Relaxed surfaces of Pb2Ag5O6 (P-31m)

Miller indices refer to the conventional cell with roughly a = 5.9 Å, c = 6.4 Å. A slab's termination, or an adsorbate's site, needn't be the most stable one. Unless it was free, the lattice is the bulk crystal's, which may come from another functional.

A (10-10) slab (10 Ag, 12 O and 4 Pb atoms), relaxed in r2SCAN with the first 10 atoms held:
26
Lattice="5.9467 0 0 0 6.4692 0 0 0 23.0033" pbc="T T F"
Ag 1.487 0 9.785
Ag 4.46 0 9.785
O 1.848 1.996 10.411
O 4.098 4.473 10.411
Pb 0 3.235 10.643
Ag 0 0 12.36
Ag 2.973 1.456 12.36
O 5.223 1.996 12.36
O 0.723 4.473 12.36
Ag 2.973 5.013 12.36
O 2.265 1.918 7.201
O 3.681 4.551 7.201
Ag 2.973 0 7.251
Ag 0.226 1.462 7.583
Ag 5.721 5.007 7.583
Pb 2.973 3.235 8.752
O 4.782 2.024 9.177
O 1.164 4.445 9.177
Pb 0 3.235 14.122
O 1.861 2.031 14.312
O 4.086 4.438 14.312
Ag 1.498 0.023 14.783
Ag 4.449 6.446 14.783
O 4.818 1.906 15.358
O 1.129 4.563 15.358
Pb 2.973 3.235 15.912

A (11-21) slab (40 Ag, 48 O and 16 Pb atoms), relaxed in r2SCAN:
104
Lattice="8.7871 0 0 -3.2861 16.6911 0 0 0 25.2266" pbc="T T F"
Ag 4.017 15.751 7.723
O 0.821 4.243 7.983
O 3.471 12.752 8.14
O 1.735 16.041 8.096
Pb -0.602 16.236 8.254
Ag 5.992 4.398 8.429
Pb 5.266 7.974 8.357
O 0.252 0.236 8.464
Ag -0.177 12.582 8.508
Ag 2.629 5.052 8.644
Ag -0.256 5.918 8.578
O -1.278 7.675 8.559
O 5.393 10.242 8.601
Ag 5.864 1.151 8.662
O 2.625 1.793 8.655
O 2.978 8.698 8.659
Ag 0.025 9.234 8.733
Pb 3.3 10.756 8.739
Ag 5.366 13.421 8.656
Pb 0.541 2.318 8.758
O 7.146 2.737 9.139
O 4.52 5.787 9.11
O 1.097 11.02 9.128
O -1.505 14.121 9.094
Ag 2.335 14.326 9.4
Ag 3.784 2.687 10.092
Ag 6.564 11.049 10.063
Ag 1.914 7.6 10.293
Ag 4.803 16.097 10.45
O -0.388 16.184 10.605
O 5.494 7.9 10.708
O 0.533 2.715 10.934
O 3.285 11.133 10.925
O 7.269 5.255 11.126
Ag 4.851 0.155 11.167
Pb 5.1 5.852 11.234
Ag -1.267 8.534 11.151
O 1.254 13.579 11.228
Pb -0.918 14.185 11.247
Pb 1.139 11.382 11.347
Pb 7.167 3.094 11.351
Ag 1.765 4.394 11.391
Ag 4.517 12.791 11.407
O 5.008 3.625 11.524
O -1.002 11.98 11.503
O 6.786 0.929 11.7
O 0.717 9.253 11.72
O 2.944 6.111 11.81
O 5.737 14.49 11.798
Ag 1.838 1.053 11.909
Ag 4.522 9.49 11.949
Ag -0.258 6.185 12.522
Ag 2.473 14.485 12.705
Ag 3.663 2.926 13.318
Ag 6.48 11.18 13.277
O 5.265 6.18 13.429
O -0.729 14.559 13.417
O 7.502 3.05 13.527
O 1.497 11.417 13.506
O 0.493 0.354 13.703
O 3.217 8.69 13.723
Ag 6.485 7.879 13.819
Ag 0.449 16.276 13.836
Pb 7.121 0.885 13.876
Pb 1.076 9.288 13.88
Pb 3.133 6.485 13.98
O 0.96 7.091 13.998
Pb -2.885 14.818 13.992
Ag 0.649 3.824 14.06
Ag 3.482 12.137 14.075
O 3.733 15.415 14.1
O 4.968 1.264 14.292
O -1.07 9.537 14.301
O 5.508 12.771 14.519
O 2.602 4.486 14.621
Ag 6.199 4.573 14.776
Ag 0.301 13.07 14.934
Ag 1.716 1.292 15.135
Ag 4.438 9.621 15.163
Ag -0.12 6.344 15.827
O 7.142 1.242 16.087
O 3.72 6.55 16.132
O 1.118 9.651 16.098
O -2.305 14.883 16.116
Pb 4.96 1.661 16.469
Pb -1.085 9.914 16.488
Ag 2.19 11.436 16.493
O 2.876 2.186 16.572
Ag -0.363 2.828 16.564
Ag 5.636 7.249 16.571
O 5.609 10.429 16.625
O -0.763 11.972 16.567
Ag 2.471 14.752 16.648
Ag -0.415 15.618 16.583
Ag 2.392 8.088 16.718
O 3.492 12.996 16.668
O 5.249 3.743 16.763
Ag 5.01 16.272 16.797
Pb 5.736 12.696 16.87
Pb 2.817 4.434 16.973
O 0.48 4.63 17.131
O -1.256 7.918 17.086
O 1.394 16.427 17.244
Ag 6.985 4.919 17.504

A (21-30) slab (30 Ag, 36 O and 12 Pb atoms), relaxed in r2SCAN with the first 29 atoms held:
78
Lattice="6.4692 0 0 0 15.7334 0 0 0 26.3098" pbc="T T F"
O 1.996 11.663 11.103
O 1.996 8.444 11.314
Pb 3.235 13.486 11.489
O 4.473 3.25 11.577
Ag 0 3.933 11.813
Ag 0 11.8 11.813
O 1.996 4.617 12.05
Pb 3.235 10.114 12.138
O 4.473 15.156 12.313
O 4.473 11.937 12.524
Ag 1.456 6.743 12.787
Ag 5.013 6.743 12.787
Ag 0 14.61 12.787
O 1.996 1.549 13.05
O 1.996 14.063 13.26
Pb 3.235 3.371 13.435
O 4.473 8.869 13.523
Ag 0 1.686 13.76
Ag 0 9.552 13.76
O 1.996 10.236 13.997
Pb 3.235 0 14.084
O 4.473 5.042 14.26
O 4.473 1.822 14.47
Ag 0 4.495 14.733
Ag 1.456 12.362 14.733
Ag 5.013 12.362 14.733
O 1.996 7.168 14.996
O 1.996 3.948 15.207
Pb 3.235 8.991 15.382
Pb 3.005 2.296 7.479
O 1.591 0.485 7.599
O 4.668 7.663 7.958
Ag 6.425 8.585 8.102
O 1.93 9.117 8.081
Pb 2.945 14.541 8.073
Ag 6.16 0.581 8.183
O 4.147 0.632 8.579
O 4.444 3.808 8.598
Ag 6.378 3.363 9.034
Ag 1.596 10.856 9.163
Ag 5.214 11.204 9.211
O 1.913 6.069 9.276
O 1.912 2.918 9.405
Pb 3.172 7.854 9.365
O 4.477 13.264 9.704
Ag 6.358 6.184 9.841
Ag 6.419 14.005 9.918
Pb 3.204 4.538 10.155
O 1.952 14.631 10.158
O 4.422 9.498 10.458
Ag 1.48 1.094 10.709
Ag 4.804 1.149 10.717
O 4.385 6.321 10.656
Ag 6.418 8.874 10.944
O 4.46 14.456 15.335
Ag 6.399 7.254 15.462
Ag 0.011 15.169 15.603
O 2.054 0.133 15.871
Pb 3.269 5.513 16.107
O 4.483 10.586 16.218
O 4.414 7.418 16.354
Ag 1.21 2.172 16.504
Ag 6.466 10.098 16.666
O 2.237 12.771 16.885
O 1.96 9.593 17.127
Ag 4.899 2.441 17.219
O 4.709 4.481 17.302
Ag 0.237 12.973 17.421
Pb 3.459 14.712 17.365
O 5.007 0.463 17.643
Ag 0.164 5.064 17.604
O 2.097 5.636 17.948
Ag 1.823 7.688 17.965
Pb 3.413 11.364 18.13
O 4.775 13.129 18.06
Ag 5.587 7.652 18.19
Ag 0.419 0.057 18.332
O 2.246 15.237 18.936
